Relaxed point defects in Ag2HgGeSe4 (Pmn21)

Each is one defect in a periodic cell, named by the atoms that it adds and removes. Nearby atoms may have rearranged, and its site needn't be the most stable one. Unless it was free, the lattice is the bulk crystal's, which may come from another functional.

Hg in place of one Ag atom (Ag11Ge6Hg7Se24, charge +1), relaxed in r2SCAN+rVV10:
48
Lattice="0 7.3279 -6.9627 8.1539 0 -6.9627 -8.1539 -7.3279 -6.9627" pbc="T T T"
Se -0.002 -0.915 -18.334
Ge -0.004 1.249 -17.451
Se -0.089 -5.89 -15.059
Se 0.047 1.448 -15.075
Se -4.045 0.896 -14.86
Se -2.191 -2.499 -14.707
Se 2.151 -2.455 -14.694
Se 5.97 4.781 -14.699
Hg -0.095 -0.96 -14.069
Ge -4.096 -1.284 -13.933
Ag -2.104 2.292 -13.782
Ag 2.177 2.348 -13.755
Ag -2.237 -5.006 -13.734
Se -4.136 -1.464 -11.558
Se 4.054 -1.464 -11.569
Se 4.036 5.876 -11.574
Se 0.017 -0.913 -11.345
Se 1.969 -4.883 -11.177
Se -1.874 -4.777 -11.194
Se -1.852 2.541 -11.226
Se 1.948 2.475 -11.194
Se 6.281 2.519 -11.22
Hg -4.011 -6.308 -10.753
Hg -3.882 0.961 -10.609
Hg 4.153 0.998 -10.649
Ge 0.036 1.273 -10.477
Ag -6.301 -2.355 -10.299
Ag 1.906 -2.323 -10.282
Ag -1.962 -2.217 -10.286
Ag 1.89 4.985 -10.288
Ag 6.192 5.066 -10.311
Se -0.001 1.462 -8.097
Se -4.116 0.878 -7.876
Se 4.066 0.886 -7.888
Se -2.151 -2.52 -7.733
Se 2.163 -2.495 -7.727
Se 2.159 4.841 -7.723
Hg -0.01 -0.978 -7.16
Hg -0.05 6.285 -7.168
Ge -4.042 -1.285 -6.979
Ge 4.078 -1.284 -6.999
Hg -6.029 -5.023 -6.837
Ag -2.179 2.253 -6.813
Ag 2.167 2.32 -6.834
Se 0.02 -0.914 -4.396
Se 1.93 2.485 -4.253
Ge 0.027 1.266 -3.546
Ag -1.943 -2.236 -3.323

Hg in place of one Ge atom (Ag12Ge5Hg7Se24, charge -2), loosely relaxed in r2SCAN+rVV10:
48
Lattice="0 7.3279 -6.9627 8.1539 0 -6.9627 -8.1539 -7.3279 -6.9627" pbc="T T T"
Se -0.008 -1.349 -18.353
Hg -0.009 1.088 -17.495
Se 0.048 -5.92 -15.065
Se -4.047 0.879 -14.914
Se 0.016 1.643 -14.881
Se -2.1 -2.476 -14.666
Se 2.124 -2.385 -14.744
Se 5.976 4.826 -14.725
Hg -0.05 -0.781 -14.114
Ge -4.035 -1.26 -13.973
Ag -2.163 -5.072 -13.881
Ag -2.198 2.23 -13.653
Ag 2.211 2.297 -13.657
Se 3.973 -1.472 -11.61
Se -3.996 -1.313 -11.59
Se 4.006 5.881 -11.573
Se -2.031 -4.687 -11.353
Se 2.005 -4.704 -11.367
Se 0.012 -0.902 -11.294
Se 6.251 2.453 -11.226
Se 1.991 2.462 -11.091
Se -1.822 2.559 -11.124
Hg -4.13 1.184 -10.774
Hg -3.905 -6.289 -10.734
Hg 4.181 0.923 -10.625
Ag -6.043 -2.376 -10.358
Ge 0.045 1.273 -10.43
Ag 1.871 4.999 -10.283
Ag 6.067 4.976 -10.256
Ag 1.849 -2.368 -10.216
Ag -1.938 -2.288 -10.236
Se 0.007 1.425 -8.04
Se -4.101 0.914 -7.928
Se 4.01 0.874 -7.887
Se -2.197 -2.557 -7.686
Se 2.174 -2.523 -7.67
Se 2.219 4.841 -7.738
Hg -0.044 -1.045 -7.173
Ge 4.083 -1.291 -6.987
Ge -4.093 -1.243 -7.031
Hg 0.002 6.349 -6.976
Ag -5.883 -4.908 -6.946
Ag -2.201 2.305 -6.836
Ag 2.152 2.369 -6.798
Se -0.016 -0.946 -4.398
Se 1.92 2.404 -4.236
Ge 0.014 1.231 -3.515
Ag -2.03 -2.209 -3.353

Hg in place of one Ge atom (Ag12Ge5Hg7Se24, charge -1, atomic moments summing to 0.8 μB), loosely relaxed in r2SCAN+rVV10:
48
Lattice="0 7.3279 -6.9627 8.1539 0 -6.9627 -8.1539 -7.3279 -6.9627" pbc="T T T"
Se 0.002 -1.31 -18.364
Hg -0.081 1.1 -17.461
Se 0.053 -5.935 -15.055
Se -4.069 0.895 -14.906
Se 4.012 0.91 -14.89
Se 0.007 1.622 -14.863
Se -2.089 -2.457 -14.667
Se 2.135 -2.405 -14.749
Se 5.956 4.792 -14.738
Hg -0.001 -0.809 -14.064
Ge -4.032 -1.254 -13.96
Ag -2.16 -5.05 -13.895
Ag -2.226 2.238 -13.685
Ag 2.193 2.34 -13.666
Se 3.987 -1.489 -11.605
Se -4.021 -1.282 -11.575
Se 4.053 5.877 -11.571
Se -2.055 -4.676 -11.362
Se 1.99 -4.754 -11.347
Se 0.014 -0.922 -11.274
Se 6.247 2.437 -11.231
Se -1.782 2.577 -11.167
Se 2 2.459 -11.097
Hg -4.052 1.233 -10.754
Hg -3.939 -6.283 -10.73
Hg 4.168 0.909 -10.601
Ag -6.059 -2.38 -10.373
Ge 0.061 1.262 -10.429
Ag 6.121 4.938 -10.269
Ag 1.921 5 -10.283
Ag 1.88 -2.404 -10.248
Ag -1.969 -2.29 -10.248
Se -0.008 1.443 -8.046
Se 4.018 0.878 -7.877
Se -2.187 -2.541 -7.691
Se 2.159 -2.501 -7.686
Se 2.221 4.85 -7.73
Hg -0.044 -1.015 -7.146
Ge 4.083 -1.294 -6.987
Ge -4.084 -1.249 -7.026
Hg -0.043 6.3 -7.026
Ag -5.916 -4.892 -6.93
Ag -2.231 2.275 -6.834
Ag 2.146 2.371 -6.816
Se 0.014 -0.948 -4.382
Se 1.915 2.416 -4.248
Ge 0.017 1.233 -3.51
Ag -2.006 -2.198 -3.356

Ge in place of one Se atom (Ag12Ge7Hg6Se23, charge -2), loosely relaxed in r2SCAN+rVV10:
48
Lattice="0 7.3279 -6.9627 8.1539 0 -6.9627 -8.1539 -7.3279 -6.9627" pbc="T T T"
Se 0.012 -0.877 -18.241
Ge -0.004 1.361 -17.36
Ge 0.171 2.24 -15.015
Se -4.207 0.828 -14.799
Se 3.606 1.032 -14.788
Se 2.009 -2.175 -14.679
Se 6.06 4.871 -14.693
Se -2.079 -2.416 -14.627
Hg -0.081 -0.289 -14.168
Ag -2.061 -5.018 -14.06
Ge -4.063 -1.361 -13.908
Ag -2.078 1.652 -13.569
Ag 2.08 2.555 -13.317
Se 4.043 -1.522 -11.758
Se 4.047 5.863 -11.561
Se -1.907 -4.907 -11.466
Se 1.873 -4.862 -11.452
Se -4.067 -1.404 -11.508
Se 0.08 -0.941 -11.285
Se 6.263 2.519 -11.29
Se -1.886 2.459 -11.111
Se 1.952 2.424 -10.801
Hg 4.259 0.81 -10.703
Hg -3.939 -6.338 -10.562
Hg -4.178 1.098 -10.479
Ag -1.876 -2.432 -10.416
Ag 1.993 -2.464 -10.317
Ag -6.226 -2.351 -10.273
Ge -0.03 1.176 -10.318
Ag 1.842 5.082 -10.238
Ag 6.194 5.069 -10.236
Se -8.031 -5.933 -8.198
Se -1.785 -3.297 -7.909
Se 4.049 0.961 -7.911
Se -0.202 1.21 -7.927
Se 2.339 -2.463 -7.741
Se 2.145 4.797 -7.674
Ge -3.875 -1.306 -7.333
Hg -0.125 -1.338 -7.291
Ag -5.97 -4.648 -7.069
Ge 4.167 -1.193 -6.982
Hg 0.022 6.387 -6.987
Ag 2.003 2.227 -6.87
Ag -2.47 2.288 -6.937
Se -0.025 -0.934 -4.469
Se 1.959 2.444 -4.285
Ge 0.017 1.253 -3.612
Ag -2.046 -2.226 -3.356

Ge in place of one Se atom (Ag12Ge7Hg6Se23, charge -1, atomic moments summing to 0.6 μB), loosely relaxed in r2SCAN+rVV10:
48
Lattice="0 7.3279 -6.9627 8.1539 0 -6.9627 -8.1539 -7.3279 -6.9627" pbc="T T T"
Se 0.009 -0.918 -18.292
Ge -0.019 1.289 -17.387
Se 0.077 -5.916 -15.113
Ge -0.145 2.188 -15.096
Se -4.086 0.823 -14.914
Se 4.006 0.917 -14.804
Se 6.06 4.826 -14.721
Se -2.001 -2.364 -14.61
Se 1.996 -2.319 -14.579
Ag -2.147 -4.958 -14.057
Hg 0.068 -0.205 -14.092
Ge -4.021 -1.341 -13.961
Ag -2.265 2.005 -13.561
Ag 2.01 2.132 -13.641
Se -4.111 -1.469 -11.56
Se 4.035 -1.485 -11.568
Se 4.043 5.848 -11.558
Se -1.871 -4.839 -11.458
Se 1.898 -4.894 -11.378
Se 0.007 -0.947 -11.306
Se 6.279 2.524 -11.217
Se 1.928 2.431 -11.072
Se -1.879 2.486 -11.074
Hg -3.95 -6.294 -10.779
Hg 4.204 0.95 -10.628
Hg -4.127 1.005 -10.638
Ge 0.015 1.191 -10.368
Ag 1.862 -2.461 -10.301
Ag -1.944 -2.392 -10.326
Ag 1.839 5.005 -10.277
Ag -6.256 -2.302 -10.181
Ag 6.19 5.09 -10.214
Se -0.017 1.223 -7.985
Se 4.029 0.857 -7.875
Se -2.283 -2.703 -7.742
Se 2.275 -2.663 -7.724
Se 2.192 4.8 -7.725
Hg -0.034 -1.331 -7.342
Hg 0.041 6.355 -7.051
Ag -5.881 -4.869 -7.007
Ge -4.117 -1.299 -7.012
Ge 4.129 -1.322 -6.985
Ag -2.162 2.299 -6.836
Ag 2.112 2.296 -6.819
Se 0.046 -0.897 -4.5
Se 1.946 2.501 -4.242
Ge 0.044 1.252 -3.562
Ag -1.899 -2.196 -3.372

Ge in place of one Ag atom (Ag11Ge7Hg6Se24, charge +3), relaxed in r2SCAN+rVV10:
48
Lattice="0 7.3279 -6.9627 8.1539 0 -6.9627 -8.1539 -7.3279 -6.9627" pbc="T T T"
Se 0.019 -0.991 -18.225
Ge -0.066 1.23 -17.53
Se 0.217 1.613 -15.186
Se -0.002 -5.834 -14.936
Se 3.862 0.66 -14.84
Se -4.233 1.03 -14.765
Se -2.293 -2.256 -14.732
Se 5.947 4.699 -14.649
Se 2.106 -2.694 -14.479
Hg -0.464 -0.537 -13.89
Ag -2.049 2.248 -13.913
Ag -2.198 -4.767 -13.76
Ge -4.257 -1.236 -13.822
Ag 2.345 2.483 -13.679
Se 3.983 5.969 -11.612
Se -4.257 -1.558 -11.468
Se 4.142 -1.522 -11.512
Se 1.994 -5.057 -11.448
Se 0.135 -0.922 -11.341
Se -1.783 2.485 -11.307
Se -1.874 -4.682 -11.192
Se 6.279 2.532 -11.182
Hg -4.016 -6.163 -11.085
Se 2.018 2.495 -11.133
Hg 4.176 0.957 -10.672
Hg -3.527 0.754 -10.489
Ge 0.111 1.278 -10.452
Ag 1.986 -2.567 -10.413
Ag 6.087 5.083 -10.368
Ag -1.957 -2.061 -10.325
Ag 1.895 5.017 -10.293
Ag -6.377 -2.493 -10.041
Se -0.088 1.497 -8.08
Se 4.244 0.913 -7.911
Se -2.044 -2.551 -7.777
Se 2.171 -2.457 -7.823
Se 2.092 4.865 -7.728
Hg 0.051 -0.935 -7.134
Ge 4.088 -1.271 -7.042
Ag 2.214 2.276 -7.038
Hg -0.131 6.19 -6.999
Ge -6.112 -5.037 -6.93
Ge -3.938 -1.463 -6.91
Ag -2.391 2.113 -6.778
Se 0 -0.903 -4.358
Se 1.887 2.548 -4.386
Ge 0.06 1.301 -3.59
Ag -1.864 -2.344 -3.257

Ge in place of one Ag atom (Ag11Ge7Hg6Se24, charge +1), loosely relaxed in r2SCAN+rVV10:
48
Lattice="0 7.3279 -6.9627 8.1539 0 -6.9627 -8.1539 -7.3279 -6.9627" pbc="T T T"
Se -0.03 -0.934 -18.218
Ge -0.027 1.271 -17.413
Se -0.028 1.627 -15.058
Se -4.055 0.756 -14.95
Se 4.072 0.96 -14.831
Se -2.132 -2.549 -14.675
Se 2.009 -2.245 -14.681
Se 6.002 4.788 -14.71
Hg -0.256 -0.749 -14.02
Ge -4.07 -1.377 -13.945
Ag -2 -5.07 -13.758
Ag -2.308 2.256 -13.773
Ag 2.167 2.359 -13.754
Se -4.128 -1.45 -11.564
Se 4.03 -1.462 -11.586
Se 3.994 5.862 -11.595
Se 1.917 -4.933 -11.266
Se -0.015 -0.918 -11.329
Se -1.88 -4.763 -11.21
Se 1.949 2.458 -11.189
Se -1.853 2.552 -11.238
Se 6.293 2.499 -11.146
Hg -3.972 -6.315 -10.851
Hg -3.903 0.992 -10.608
Hg 4.141 0.969 -10.597
Ge 0.025 1.27 -10.47
Ag 1.883 -2.413 -10.365
Ag -6.238 -2.383 -10.286
Ag 1.854 4.96 -10.273
Ag 6.114 5.053 -10.283
Ag -1.988 -2.212 -10.244
Se -8.013 -5.959 -8.053
Se -0.014 1.419 -8.09
Se 4.176 0.898 -7.853
Se 2.184 -2.49 -7.788
Se -2.236 -2.526 -7.706
Se 2.16 4.781 -7.715
Hg -0.019 -1.042 -7.182
Ge -5.879 -4.875 -7.011
Ge 4.095 -1.295 -7.018
Ge -4.106 -1.22 -6.999
Hg -0.02 6.217 -6.995
Ag 2.191 2.259 -6.9
Ag -2.144 2.289 -6.748
Se 0.025 -0.911 -4.4
Se 1.949 2.483 -4.296
Ge 0.072 1.264 -3.537
Ag -1.952 -2.215 -3.341

Ge in place of one Ag atom (Ag11Ge7Hg6Se24, charge +2, atomic moments summing to 0.7 μB), relaxed in r2SCAN+rVV10:
48
Lattice="0 7.3279 -6.9627 8.1539 0 -6.9627 -8.1539 -7.3279 -6.9627" pbc="T T T"
Se 0.061 -0.945 -18.248
Ge 0.011 1.257 -17.462
Se -0.012 -5.927 -15.056
Se 0.143 1.579 -15.099
Se -4.144 0.926 -14.857
Se 3.896 0.756 -14.846
Se -2.223 -2.413 -14.742
Se 5.955 4.744 -14.663
Se 2.094 -2.562 -14.511
Hg -0.383 -0.684 -13.961
Ge -4.165 -1.287 -13.903
Ag -2.095 -4.911 -13.752
Ag -2.127 2.226 -13.848
Ag 2.282 2.482 -13.683
Se 4.016 5.969 -11.59
Se -4.222 -1.557 -11.533
Se 4.101 -1.483 -11.533
Se 0.095 -0.916 -11.334
Se -1.829 2.496 -11.277
Se 2.042 -4.984 -11.236
Se -1.823 -4.701 -11.194
Se 6.277 2.531 -11.232
Se 1.995 2.496 -11.136
Hg -3.98 -6.172 -10.968
Hg 4.181 0.978 -10.628
Hg -3.692 0.809 -10.548
Ge 0.077 1.282 -10.469
Ag 1.955 -2.481 -10.368
Ag 6.154 5.095 -10.367
Ag -1.971 -2.08 -10.299
Ag 1.897 5.035 -10.31
Ag -6.34 -2.469 -10.085
Se -0.079 1.487 -8.095
Se 4.175 0.933 -7.872
Se -2.118 -2.548 -7.756
Se 2.168 -2.44 -7.785
Se 2.125 4.845 -7.75
Hg -0.005 -0.952 -7.157
Ge 4.086 -1.256 -7.02
Ag 2.161 2.293 -6.959
Hg -0.087 6.215 -7.049
Ge -6.081 -5.029 -6.916
Ge -4.009 -1.383 -6.941
Ag -2.349 2.166 -6.821
Se -0.017 -0.931 -4.401
Se 1.889 2.508 -4.343
Ge 0.023 1.261 -3.599
Ag -1.921 -2.319 -3.281

Ge in place of one Hg atom (Ag12Ge7Hg5Se24, charge +2), loosely relaxed in r2SCAN+rVV10:
48
Lattice="0 7.3279 -6.9627 8.1539 0 -6.9627 -8.1539 -7.3279 -6.9627" pbc="T T T"
Se 0.016 -0.903 -18.328
Ge 0.014 1.289 -17.462
Se -0.029 -5.947 -15.144
Se 0.016 1.41 -15.07
Se -4.087 0.929 -14.774
Se 4.037 0.984 -14.815
Se 5.884 4.841 -14.779
Se -2.19 -2.564 -14.728
Hg -0.01 -1.091 -14.34
Ge -4.064 -1.278 -13.948
Ag -2.119 -5.065 -13.762
Ag -2.092 2.293 -13.744
Ag 2.082 2.336 -13.687
Se -4.058 -1.499 -11.56
Se 4.037 5.9 -11.568
Se 3.973 -1.475 -11.544
Se 0.014 -0.958 -11.493
Se 6.24 2.552 -11.281
Se -1.892 -4.789 -11.21
Se 1.931 -4.838 -11.22
Se 1.93 2.432 -11.1
Se -1.887 2.481 -11.143
Hg -4.073 0.961 -10.664
Hg 4.203 0.967 -10.625
Ge 0.01 1.167 -10.562
Hg -3.988 -6.309 -10.547
Ag -6.245 -2.304 -10.301
Ag 1.902 4.993 -10.309
Ag 6.2 5.101 -10.31
Ag 1.754 -2.365 -10.217
Ag -1.851 -2.244 -10.238
Se -0.002 1.115 -8.034
Se 4.048 0.947 -7.876
Se -5.851 -2.526 -7.758
Se -1.978 -2.363 -7.656
Se 2.152 4.844 -7.749
Se 1.949 -2.389 -7.637
Hg -0.041 6.293 -7.125
Ge 4.058 -1.194 -6.962
Ge -0.015 -1.037 -6.971
Ge -4.089 -1.165 -6.941
Ag -2.09 2.331 -6.889
Ag -6.093 -5.031 -6.835
Ag 2.096 2.329 -6.842
Se 0.034 -0.898 -4.51
Se 1.955 2.503 -4.271
Ge 0.011 1.367 -3.599
Ag -1.957 -2.23 -3.429

Ge in place of one Hg atom (Ag12Ge7Hg5Se24, charge +1, atomic moments summing to 0.7 μB), loosely relaxed in r2SCAN+rVV10:
48
Lattice="0 7.3279 -6.9627 8.1539 0 -6.9627 -8.1539 -7.3279 -6.9627" pbc="T T T"
Se 0.004 -0.898 -18.323
Ge 0.012 1.288 -17.453
Se -0.026 -5.879 -15.073
Se 0.01 1.422 -15.065
Se -4.097 0.909 -14.805
Se 4.049 0.939 -14.814
Se -2.2 -2.555 -14.727
Se 5.953 4.834 -14.745
Hg -0.028 -1.074 -14.299
Ge -4.075 -1.279 -13.951
Ag -2.124 2.279 -13.756
Ag -2.168 -5.057 -13.742
Ag 2.109 2.319 -13.708
Se -4.062 -1.477 -11.565
Se 3.985 -1.477 -11.563
Se 4.03 5.897 -11.576
Se 0.026 -0.907 -11.473
Se 6.256 2.534 -11.263
Se -1.894 -4.785 -11.198
Se 1.931 -4.837 -11.202
Se -1.888 2.512 -11.179
Se 1.942 2.464 -11.139
Hg -4.011 -6.31 -10.586
Hg -4.045 0.978 -10.631
Hg 4.191 0.97 -10.634
Ge 0.017 1.228 -10.536
Ag -6.246 -2.301 -10.311
Ag -1.847 -2.22 -10.273
Ag 1.882 5.005 -10.297
Ag 6.19 5.078 -10.322
Ag 1.775 -2.339 -10.24
Se 0.015 1.216 -8.089
Se 4.043 0.916 -7.882
Se -5.928 -2.518 -7.754
Se -2.117 -2.469 -7.717
Se 2.1 -2.471 -7.69
Se 2.154 4.835 -7.73
Hg -0.025 6.327 -7.145
Ge -4.09 -1.233 -6.974
Ge 4.077 -1.242 -6.984
Ge -0.015 -1.062 -7.024
Ag -2.085 2.301 -6.879
Ag -6.044 -5.015 -6.811
Ag 2.104 2.318 -6.828
Se 0.019 -0.872 -4.424
Se 1.937 2.502 -4.255
Ge 0.014 1.338 -3.528
Ag -1.959 -2.223 -3.396
